Relaxed structures: F-43m GaSb(100) on Pm-3m PbTiO3(100)

4 cells of GaSb(100) on 5 of PbTiO3(100), with [01-1] along [012]; the film is strained by +1.7% and +1.7% in the plane and −1.5% along its normal. The learned potential PET-MAD placed the film on the substrate, for up to three pairs of terminations. DFT then relaxed up to 6 Å on each side of the interface, with the rest of the substrate held and the rest of the film rigid, and the same atoms of each slab alone.

The interface (32 Ga, 75 O, 25 Pb, 32 Sb and 25 Ti atoms), relaxed in r2SCAN+rVV10:
189
Lattice="3.9296 7.8592 0 -7.8592 3.9296 0 0 0 56" pbc="T T F"
O -2.101 1.958 7.132
Pb -7.421 3.977 7.147
Pb -3.491 3.977 7.147
Pb 0.438 3.977 7.147
O -6.03 5.888 7.132
O -2.101 5.888 7.132
O 1.829 5.888 7.132
Pb -3.491 7.907 7.147
Pb 0.438 7.907 7.147
O -2.101 9.817 7.132
Ti -1.837 1.986 9.007
O -6.017 3.921 9.015
O -2.087 3.921 9.015
O 1.842 3.921 9.015
Ti -5.766 5.916 9.007
Ti -1.837 5.916 9.007
Ti 2.093 5.916 9.007
O -2.087 7.851 9.015
O 1.842 7.851 9.015
Ti -1.837 9.846 9.007
O -0.039 1.934 9.054
O -3.969 5.864 9.054
O -0.039 5.864 9.054
O -3.969 9.793 9.054
O -0.039 9.793 9.054
O -2.051 1.951 11.029
O -5.981 5.88 11.029
O -2.051 5.88 11.029
O 1.879 5.88 11.029
O -2.051 9.81 11.029
Pb -7.649 3.962 11.061
Pb -3.72 3.962 11.061
Pb 0.21 3.962 11.061
Pb -3.72 7.891 11.061
Pb 0.21 7.891 11.061
O -3.93 1.965 12.99
Ti -1.965 1.965 12.99
O 0 1.965 12.99
O -5.894 3.93 12.99
O -1.965 3.93 12.99
O 1.965 3.93 12.99
Ti -5.894 5.894 12.99
O -3.93 5.894 12.99
Ti -1.965 5.894 12.99
O 0 5.894 12.99
Ti 1.965 5.894 12.99
O -1.965 7.859 12.99
O 1.965 7.859 12.99
O -3.93 9.824 12.99
Ti -1.965 9.824 12.99
Pb 0 0 14.954
O -1.965 1.965 14.954
Pb -3.93 3.93 14.954
Pb 0 3.93 14.954
O -5.894 5.894 14.954
O -1.965 5.894 14.954
O 1.965 5.894 14.954
Pb -3.93 7.859 14.954
Pb 0 7.859 14.954
O -1.965 9.824 14.954
O -3.93 1.965 16.919
Ti -1.965 1.965 16.919
O 0 1.965 16.919
O -5.894 3.93 16.919
O -1.965 3.93 16.919
O 1.965 3.93 16.919
Ti -5.894 5.894 16.919
O -3.93 5.894 16.919
Ti -1.965 5.894 16.919
O 0 5.894 16.919
Ti 1.965 5.894 16.919
O -1.965 7.859 16.919
O 1.965 7.859 16.919
O -3.93 9.824 16.919
Ti -1.965 9.824 16.919
Pb 0 0 18.884
O -1.965 1.965 18.884
Pb -3.93 3.93 18.884
Pb 0 3.93 18.884
O -5.894 5.894 18.884
O -1.965 5.894 18.884
O 1.965 5.894 18.884
Pb -3.93 7.859 18.884
Pb 0 7.859 18.884
O -1.965 9.824 18.884
Ti -2.002 1.903 20.825
O -3.907 2.018 20.828
O -1.931 3.96 20.801
Ti -5.915 5.848 20.829
Ti -2.04 5.833 20.817
Ti 1.929 5.827 20.835
O -3.917 5.938 20.788
O -5.864 7.904 20.786
Ti -2.006 9.778 20.807
O -3.885 9.884 20.828
O 0.017 2.015 20.895
O -5.865 3.976 20.89
O 0.03 5.953 20.898
O -1.908 7.886 20.872
O 2.006 7.899 20.874
Pb -0.128 7.742 22.725
Pb -3.924 3.82 22.843
Pb -0.093 3.756 22.794
O -2.053 5.839 22.813
O 2.121 5.891 22.845
O -5.808 6.128 22.809
O -1.875 9.879 22.831
O -2.011 2.124 22.876
Pb -3.96 11.629 22.876
Pb -4.072 7.831 22.955
O -5.857 4.001 24.53
O -0.078 5.825 24.515
O 0.06 2.06 24.589
O -1.808 7.899 24.575
Ti -5.918 5.773 24.69
Ti -2.119 5.905 24.688
Ti 1.656 5.889 24.733
O 2.01 7.851 24.737
Ti -1.886 9.72 24.686
Ti -1.862 1.773 24.78
O -3.951 6.042 24.76
O -3.859 2.105 25.108
O -2.13 4.085 25.113
O -5.703 8.007 25.058
O -3.69 9.813 25.117
Ga -3.249 3.345 26.582
Ga -4.497 8.701 26.57
Sb -1.097 2.069 27.589
Sb -5.338 4.426 27.644
Sb 1.182 6.062 27.585
Sb -2.472 7.551 27.673
Ga 0.04 4.073 28.99
Ga -1.958 9.931 29.01
Ga 1.985 8.003 29.188
Ga -3.923 6.003 29.273
Sb -1.898 4.993 30.646
Sb -0.012 8.991 30.631
Sb -3.893 10.906 30.629
Sb -5.926 7.031 30.653
Ga -2.929 3.067 32.143
Ga -6.859 5.031 32.143
Ga -0.964 6.996 32.143
Ga -4.894 8.961 32.143
Sb -0.964 2.084 33.647
Sb -4.894 4.049 33.647
Sb 1 6.014 33.647
Sb -2.929 7.979 33.647
Ga 0.018 4.049 35.151
Ga -3.912 6.014 35.151
Ga 1.983 7.979 35.151
Ga -1.947 9.943 35.151
Sb -1.947 5.031 36.654
Sb -5.876 6.996 36.654
Sb 0.018 8.961 36.654
Sb -3.912 10.926 36.654
Ga -2.929 3.067 38.158
Ga -6.859 5.031 38.158
Ga -0.964 6.996 38.158
Ga -4.894 8.961 38.158
Sb -0.964 2.084 39.662
Sb -4.894 4.049 39.662
Sb 1 6.014 39.662
Sb -2.929 7.979 39.662
Ga 0.018 4.049 41.166
Ga -3.912 6.014 41.166
Ga 1.983 7.979 41.166
Ga -1.947 9.943 41.166
Sb -1.947 5.031 42.67
Sb -5.876 6.996 42.67
Sb 0.018 8.961 42.67
Sb -3.912 10.926 42.67
Ga -2.929 3.067 44.174
Ga -6.859 5.031 44.174
Ga -0.964 6.996 44.174
Ga -4.894 8.961 44.174
Sb -0.957 2.085 45.666
Sb -4.898 4.056 45.666
Sb 0.996 6.021 45.666
Sb -2.922 7.98 45.666
Ga 0.022 4.051 47.217
Ga -3.91 6.014 47.22
Ga 1.985 7.979 47.22
Ga -1.943 9.945 47.217
Sb -2.075 4.767 48.807
Sb -5.733 7.278 48.809
Sb 0.162 9.243 48.809
Sb -4.04 10.662 48.807
Ga -6.848 5.041 48.888
Ga -0.953 7.006 48.888

The strained slab of F-43m GaSb(100) alone (32 Ga and 32 Sb atoms), relaxed in r2SCAN+rVV10:
64
Lattice="3.9296 7.8592 0 -7.8592 3.9296 0 0 0 34.56" pbc="T T F"
Ga -2.929 3.105 6.506
Ga -4.892 9.001 6.506
Sb -0.669 1.977 6.6
Sb -5.187 4.236 6.6
Sb 0.708 6.2 6.6
Sb -2.633 7.872 6.6
Ga 0.018 4.089 8.221
Ga -3.911 6.054 8.221
Ga 1.984 8.019 8.221
Ga -1.947 9.983 8.222
Sb -1.949 5.067 9.76
Sb -5.874 7.04 9.76
Sb 0.021 9.005 9.76
Sb -3.913 10.961 9.76
Ga -2.928 3.106 11.266
Ga -6.858 5.071 11.266
Ga -0.963 7.036 11.266
Ga -4.893 9 11.266
Sb -0.963 2.124 12.77
Sb -4.893 4.088 12.77
Sb 1.002 6.053 12.77
Sb -2.928 8.018 12.77
Ga 0.019 4.088 14.273
Ga -3.91 6.053 14.273
Ga 1.984 8.018 14.273
Ga -1.946 9.983 14.273
Sb -1.946 5.071 15.777
Sb -5.875 7.036 15.777
Sb 0.019 9 15.777
Sb -3.91 10.965 15.777
Ga -2.928 3.106 17.281
Ga -6.858 5.071 17.281
Ga -0.963 7.036 17.281
Ga -4.893 9 17.281
Sb -0.963 2.124 18.785
Sb -4.893 4.088 18.785
Sb 1.002 6.053 18.785
Sb -2.928 8.018 18.785
Ga 0.019 4.088 20.289
Ga -3.91 6.053 20.289
Ga 1.984 8.018 20.289
Ga -1.946 9.983 20.289
Sb -1.946 5.071 21.793
Sb -5.875 7.036 21.793
Sb 0.019 9 21.793
Sb -3.91 10.965 21.793
Ga -2.928 3.106 23.297
Ga -6.858 5.071 23.297
Ga -0.963 7.036 23.297
Ga -4.893 9 23.297
Sb -0.956 2.125 24.789
Sb -4.897 4.096 24.788
Sb 0.998 6.06 24.788
Sb -2.92 8.019 24.789
Ga 0.023 4.09 26.34
Ga -3.909 6.054 26.343
Ga 1.986 8.019 26.343
Ga -1.942 9.985 26.34
Sb -2.074 4.807 27.93
Sb -5.731 7.318 27.932
Sb 0.163 9.282 27.932
Sb -4.038 10.701 27.93
Ga -6.846 5.081 28.011
Ga -0.952 7.046 28.011

The interface (32 Ga, 75 O, 25 Pb, 32 Sb and 25 Ti atoms), relaxed in r2SCAN+rVV10:
189
Lattice="3.9296 7.8592 0 -7.8592 3.9296 0 0 0 56" pbc="T T F"
O -3.872 2.022 7.01
O 0.057 2.022 7.01
O -5.832 3.98 7.014
O -1.902 3.98 7.014
O -3.872 5.951 7.01
O 0.057 5.951 7.01
O -5.832 7.91 7.014
O -1.902 7.91 7.014
O 2.028 7.91 7.014
O -3.872 9.881 7.01
Ti -2.044 1.895 7.154
Ti -5.974 5.824 7.154
Ti -2.044 5.824 7.154
Ti 1.885 5.824 7.154
Ti -2.044 9.754 7.154
Pb -4.052 3.829 8.845
Pb -0.123 3.829 8.845
Pb -4.052 7.758 8.845
Pb -0.123 7.758 8.845
Pb 3.807 7.758 8.845
O -1.912 2.011 8.979
O -5.841 5.941 8.979
O -1.912 5.941 8.979
O 2.018 5.941 8.979
O -1.912 9.871 8.979
Ti -2.035 1.903 10.999
O -3.887 2.012 10.977
O 0.042 2.012 10.977
O -5.838 3.965 10.979
O -1.908 3.965 10.979
Ti -5.965 5.833 10.999
Ti -2.035 5.833 10.999
Ti 1.895 5.833 10.999
O -3.887 5.941 10.977
O 0.043 5.941 10.977
O -5.838 7.894 10.979
O -1.908 7.894 10.979
O 2.021 7.894 10.979
Ti -2.035 9.762 10.999
O -3.887 9.871 10.977
Pb 0 0 12.919
O -1.965 1.965 12.919
Pb -3.93 3.93 12.919
Pb 0 3.93 12.919
O -5.894 5.894 12.919
O -1.965 5.894 12.919
O 1.965 5.894 12.919
Pb -3.93 7.859 12.919
Pb 0 7.859 12.919
O -1.965 9.824 12.919
O -3.93 1.965 14.884
Ti -1.965 1.965 14.884
O 0 1.965 14.884
O -5.894 3.93 14.884
O -1.965 3.93 14.884
O 1.965 3.93 14.884
Ti -5.894 5.894 14.884
O -3.93 5.894 14.884
Ti -1.965 5.894 14.884
O 0 5.894 14.884
Ti 1.965 5.894 14.884
O -1.965 7.859 14.884
O 1.965 7.859 14.884
O -3.93 9.824 14.884
Ti -1.965 9.824 14.884
Pb 0 0 16.849
O -1.965 1.965 16.849
Pb -3.93 3.93 16.849
Pb 0 3.93 16.849
O -5.894 5.894 16.849
O -1.965 5.894 16.849
O 1.965 5.894 16.849
Pb -3.93 7.859 16.849
Pb 0 7.859 16.849
O -1.965 9.824 16.849
O -3.93 1.965 18.813
Ti -1.965 1.965 18.813
O 0 1.965 18.813
O -5.894 3.93 18.813
O -1.965 3.93 18.813
O 1.965 3.93 18.813
Ti -5.894 5.894 18.813
O -3.93 5.894 18.813
Ti -1.965 5.894 18.813
O 0 5.894 18.813
Ti 1.965 5.894 18.813
O -1.965 7.859 18.813
O 1.965 7.859 18.813
O -3.93 9.824 18.813
Ti -1.965 9.824 18.813
O -1.873 1.915 20.741
Pb -3.927 7.9 20.693
Pb -0.073 0.204 20.767
Pb -4.039 4.021 20.806
Pb -0.193 4.03 20.771
O 2 5.841 20.825
O -5.833 5.874 20.777
O -1.933 5.876 20.813
Pb -0.11 8.004 20.789
O -1.981 9.703 20.755
O 0.041 9.764 22.577
O 0.016 1.866 22.697
O -5.791 3.872 22.651
O -1.909 3.939 22.716
Ti 1.923 5.967 22.657
Ti -2.051 2.099 22.785
Ti -5.931 6.008 22.771
O -1.944 7.801 22.766
O 2.051 7.794 22.806
Ti -2.057 9.871 22.758
O -3.896 5.812 22.854
O 0.059 5.833 22.877
Ti -2.035 5.955 22.862
O -5.812 7.853 22.9
O -3.932 9.769 22.929
Pb -0.176 0.429 24.633
O -1.987 1.892 24.622
O -6.015 5.624 24.601
O -1.689 9.815 24.584
Pb -4.376 3.978 24.684
Pb -0.049 8.129 24.719
Pb 0.059 4.158 24.757
Pb -4.024 8.116 24.765
O -1.882 5.822 24.893
O 2.014 5.679 25.143
Ga -2.463 5.458 26.684
Ga 2.505 6.408 26.831
Sb -4.935 6.198 27.57
Sb -2.852 9.737 27.604
Sb -0.653 3.915 27.829
Sb 0.708 8.061 27.804
Ga -5.858 4.04 29.064
Ga -1.944 2.051 29.297
Ga -3.878 7.948 29.301
Ga 0.03 5.986 29.371
Sb 0.074 1.056 30.727
Sb -3.943 3.071 30.728
Sb 2.024 5.001 30.816
Sb -1.944 6.97 30.827
Ga 1.016 3.043 32.286
Ga -2.914 5.007 32.286
Ga 2.981 6.972 32.286
Ga -0.949 8.937 32.286
Sb -0.949 4.025 33.79
Sb -4.878 5.99 33.79
Sb 1.016 7.955 33.79
Sb -2.914 9.919 33.79
Ga -1.931 2.06 35.294
Ga -5.861 4.025 35.294
Ga 0.034 5.99 35.294
Ga -3.896 7.955 35.294
Sb 0.034 1.078 36.797
Sb -3.896 3.043 36.797
Sb 1.998 5.007 36.797
Sb -1.931 6.972 36.797
Ga 1.016 3.043 38.301
Ga -2.914 5.007 38.301
Ga 2.981 6.972 38.301
Ga -0.949 8.937 38.301
Sb -0.949 4.025 39.805
Sb -4.878 5.99 39.805
Sb 1.016 7.955 39.805
Sb -2.914 9.919 39.805
Ga -1.931 2.06 41.309
Ga -5.861 4.025 41.309
Ga 0.034 5.99 41.309
Ga -3.896 7.955 41.309
Sb 0.034 1.078 42.813
Sb -3.896 3.043 42.813
Sb 1.998 5.007 42.813
Sb -1.931 6.972 42.813
Ga 1.016 3.043 44.317
Ga -2.914 5.007 44.317
Ga 2.981 6.972 44.317
Ga -0.949 8.937 44.317
Sb -0.941 4.026 45.809
Sb -4.882 5.997 45.808
Sb 1.012 7.962 45.808
Sb -2.906 9.921 45.809
Ga -1.929 2.061 47.363
Ga -5.857 4.027 47.36
Ga 0.038 5.992 47.36
Ga -3.894 7.955 47.363
Sb -0.094 0.814 48.95
Ga 1.027 3.053 49.03
Sb -3.752 3.325 48.952
Sb 2.142 5.289 48.952
Sb -2.059 6.708 48.95
Ga -0.938 8.947 49.03

The interface (32 Ga, 75 O, 25 Pb, 32 Sb and 25 Ti atoms), relaxed in r2SCAN+rVV10:
189
Lattice="3.9296 7.8592 0 -7.8592 3.9296 0 0 0 60.48" pbc="T T F"
O -3.872 2.022 7.536
O 0.057 2.022 7.536
O -5.832 3.98 7.54
O -1.902 3.98 7.54
O -3.872 5.951 7.536
O 0.057 5.951 7.536
O -5.832 7.91 7.54
O -1.902 7.91 7.54
O 2.028 7.91 7.54
O -3.872 9.881 7.536
Ti -2.044 1.895 7.68
Ti -5.974 5.824 7.68
Ti -2.044 5.824 7.68
Ti 1.885 5.824 7.68
Ti -2.044 9.754 7.68
Pb -4.052 3.829 9.372
Pb -0.123 3.829 9.372
Pb -4.052 7.758 9.372
Pb -0.123 7.758 9.372
Pb 3.807 7.758 9.372
O -1.912 2.011 9.505
O -5.841 5.941 9.505
O -1.912 5.941 9.505
O 2.018 5.941 9.505
O -1.912 9.871 9.505
Ti -2.035 1.903 11.525
O -3.887 2.012 11.503
O 0.042 2.012 11.503
O -5.838 3.965 11.505
O -1.908 3.965 11.505
Ti -5.965 5.833 11.525
Ti -2.035 5.833 11.525
Ti 1.895 5.833 11.525
O -3.887 5.941 11.503
O 0.043 5.941 11.503
O -5.838 7.894 11.505
O -1.908 7.894 11.505
O 2.021 7.894 11.505
Ti -2.035 9.762 11.525
O -3.887 9.871 11.503
Pb 0 0 13.445
O -1.965 1.965 13.445
Pb -3.93 3.93 13.445
Pb 0 3.93 13.445
O -5.894 5.894 13.445
O -1.965 5.894 13.445
O 1.965 5.894 13.445
Pb -3.93 7.859 13.445
Pb 0 7.859 13.445
O -1.965 9.824 13.445
O -3.93 1.965 15.41
Ti -1.965 1.965 15.41
O 0 1.965 15.41
O -5.894 3.93 15.41
O -1.965 3.93 15.41
O 1.965 3.93 15.41
Ti -5.894 5.894 15.41
O -3.93 5.894 15.41
Ti -1.965 5.894 15.41
O 0 5.894 15.41
Ti 1.965 5.894 15.41
O -1.965 7.859 15.41
O 1.965 7.859 15.41
O -3.93 9.824 15.41
Ti -1.965 9.824 15.41
Pb 0 0 17.375
O -1.965 1.965 17.375
Pb -3.93 3.93 17.375
Pb 0 3.93 17.375
O -5.894 5.894 17.375
O -1.965 5.894 17.375
O 1.965 5.894 17.375
Pb -3.93 7.859 17.375
Pb 0 7.859 17.375
O -1.965 9.824 17.375
O -3.93 1.965 19.34
Ti -1.965 1.965 19.34
O 0 1.965 19.34
O -5.894 3.93 19.34
O -1.965 3.93 19.34
O 1.965 3.93 19.34
Ti -5.894 5.894 19.34
O -3.93 5.894 19.34
Ti -1.965 5.894 19.34
O 0 5.894 19.34
Ti 1.965 5.894 19.34
O -1.965 7.859 19.34
O 1.965 7.859 19.34
O -3.93 9.824 19.34
Ti -1.965 9.824 19.34
O -2.073 1.92 21.294
Pb -3.819 4.003 21.277
Pb 0.192 3.984 21.315
Pb -7.688 4.077 21.3
O 1.898 5.828 21.29
O -5.923 5.86 21.278
Pb -3.867 8.002 21.259
Pb 0.128 7.989 21.251
O -2.003 9.737 21.297
O -2.006 5.894 21.352
O -0.029 1.948 23.194
O -5.967 3.912 23.202
Ti -1.896 5.966 23.236
O -3.977 9.672 23.193
Ti -1.828 2.031 23.3
O -2.094 3.904 23.28
O 1.897 3.882 23.283
O -0.027 5.759 23.347
Ti 2.032 5.971 23.302
O 1.837 7.836 23.288
O -0.072 9.748 23.347
Ti -1.916 9.921 23.305
O -3.912 5.825 23.402
Ti -5.782 5.934 23.384
O -2.007 7.793 23.46
Pb 0.316 8.1 25.132
O -2.084 1.968 25.181
Pb -3.588 3.938 25.164
Pb 0.306 4.143 25.215
O -6.047 5.798 25.185
O 1.974 5.791 25.183
Pb -3.82 8.22 25.168
O -2.232 9.896 25.169
Pb -7.534 4.087 25.448
O -1.857 5.58 25.383
Sb -1.851 6.161 27.362
Sb -5.804 3.298 27.928
Ga -1.48 4.465 29.381
Ga -5.873 5.221 29.609
Ga -0.24 6.689 29.551
Ga -3.433 9.987 29.575
Sb 0.169 2.826 30.742
Sb 2.152 6.672 30.759
Sb -3.647 4.726 30.928
Sb -1.677 8.542 30.884
Ga -0.788 0.811 32.302
Ga 1.234 4.707 32.342
Ga -4.69 2.728 32.354
Ga -2.734 6.688 32.427
Sb -2.73 1.76 33.872
Sb -6.66 3.725 33.872
Sb -0.765 5.69 33.872
Sb -4.695 7.655 33.872
Ga -1.748 3.725 35.376
Ga -5.677 5.69 35.376
Ga 0.217 7.655 35.376
Ga -3.712 9.62 35.376
Sb 0.217 2.743 36.88
Sb -3.712 4.708 36.88
Sb 2.182 6.672 36.88
Sb -1.748 8.637 36.88
Ga -0.765 0.778 38.384
Ga -4.695 2.743 38.384
Ga 1.2 4.708 38.384
Ga -2.73 6.673 38.384
Sb -2.73 1.76 39.888
Sb -6.66 3.725 39.888
Sb -0.765 5.69 39.888
Sb -4.695 7.655 39.888
Ga -1.748 3.725 41.392
Ga -5.677 5.69 41.392
Ga 0.217 7.655 41.392
Ga -3.712 9.62 41.392
Sb 0.217 2.743 42.895
Sb -3.712 4.708 42.895
Sb 2.182 6.672 42.895
Sb -1.748 8.637 42.895
Ga -0.765 0.778 44.399
Ga -4.695 2.743 44.399
Ga 1.2 4.708 44.399
Ga -2.73 6.673 44.399
Sb -2.73 1.76 45.903
Sb -6.66 3.725 45.903
Sb -0.765 5.69 45.903
Sb -4.695 7.655 45.903
Ga -1.738 3.744 47.409
Ga -5.686 5.67 47.415
Ga 0.208 7.634 47.415
Ga -3.703 9.638 47.409
Sb 0.222 2.759 48.941
Sb -3.703 4.72 48.94
Sb 2.192 6.685 48.94
Sb -1.743 8.653 48.941
Ga -1.281 1.054 50.323
Ga -4.163 2.495 50.327
Ga 1.731 4.46 50.327
Ga -3.245 6.948 50.323
Sb -2.762 1.693 52.299
Sb -4.727 7.587 52.299

The strained slab of F-43m GaSb(100) alone (32 Ga and 32 Sb atoms), relaxed in r2SCAN+rVV10:
64
Lattice="3.9296 7.8592 0 -7.8592 3.9296 0 0 0 38.4" pbc="T T F"
Sb -5.937 3.633 6.871
Sb -1.342 6.245 6.979
Ga -1.371 4.408 8.724
Ga -5.764 5.356 8.72
Ga 0.109 7.371 8.724
Ga -3.282 10.319 8.72
Sb 0.377 2.943 10.114
Sb 2.333 6.855 10.112
Sb -3.564 4.898 10.159
Sb -1.596 8.834 10.159
Ga -0.638 0.983 11.656
Ga -4.547 2.937 11.671
Ga 1.37 4.892 11.669
Ga -2.584 6.868 11.665
Sb -2.58 1.956 13.181
Sb -6.51 3.921 13.181
Sb -0.616 5.886 13.181
Sb -4.545 7.851 13.181
Ga -1.598 3.921 14.685
Ga -5.527 5.886 14.685
Ga 0.367 7.851 14.685
Ga -3.563 9.816 14.685
Sb 0.367 2.939 16.189
Sb -3.563 4.904 16.189
Sb 2.332 6.869 16.189
Sb -1.598 8.833 16.189
Ga -0.616 0.974 17.693
Ga -4.545 2.939 17.693
Ga 1.349 4.904 17.693
Ga -2.58 6.869 17.693
Sb -2.58 1.956 19.197
Sb -6.51 3.921 19.197
Sb -0.616 5.886 19.197
Sb -4.545 7.851 19.197
Ga -1.598 3.921 20.701
Ga -5.527 5.886 20.701
Ga 0.367 7.851 20.701
Ga -3.563 9.816 20.701
Sb 0.367 2.939 22.205
Sb -3.563 4.904 22.205
Sb 2.332 6.869 22.205
Sb -1.598 8.833 22.205
Ga -0.616 0.974 23.709
Ga -4.545 2.939 23.709
Ga 1.349 4.904 23.709
Ga -2.58 6.869 23.709
Sb -2.58 1.956 25.212
Sb -6.51 3.921 25.212
Sb -0.616 5.886 25.212
Sb -4.545 7.851 25.212
Ga -1.588 3.94 26.719
Ga -5.537 5.866 26.724
Ga 0.358 7.83 26.724
Ga -3.553 9.834 26.719
Sb 0.372 2.955 28.25
Sb -3.553 4.916 28.249
Sb 2.341 6.881 28.249
Sb -1.593 8.849 28.25
Ga -1.131 1.25 29.632
Ga -4.013 2.691 29.636
Ga 1.881 4.656 29.636
Ga -3.096 7.144 29.632
Sb -2.612 1.889 31.609
Sb -4.577 7.783 31.609
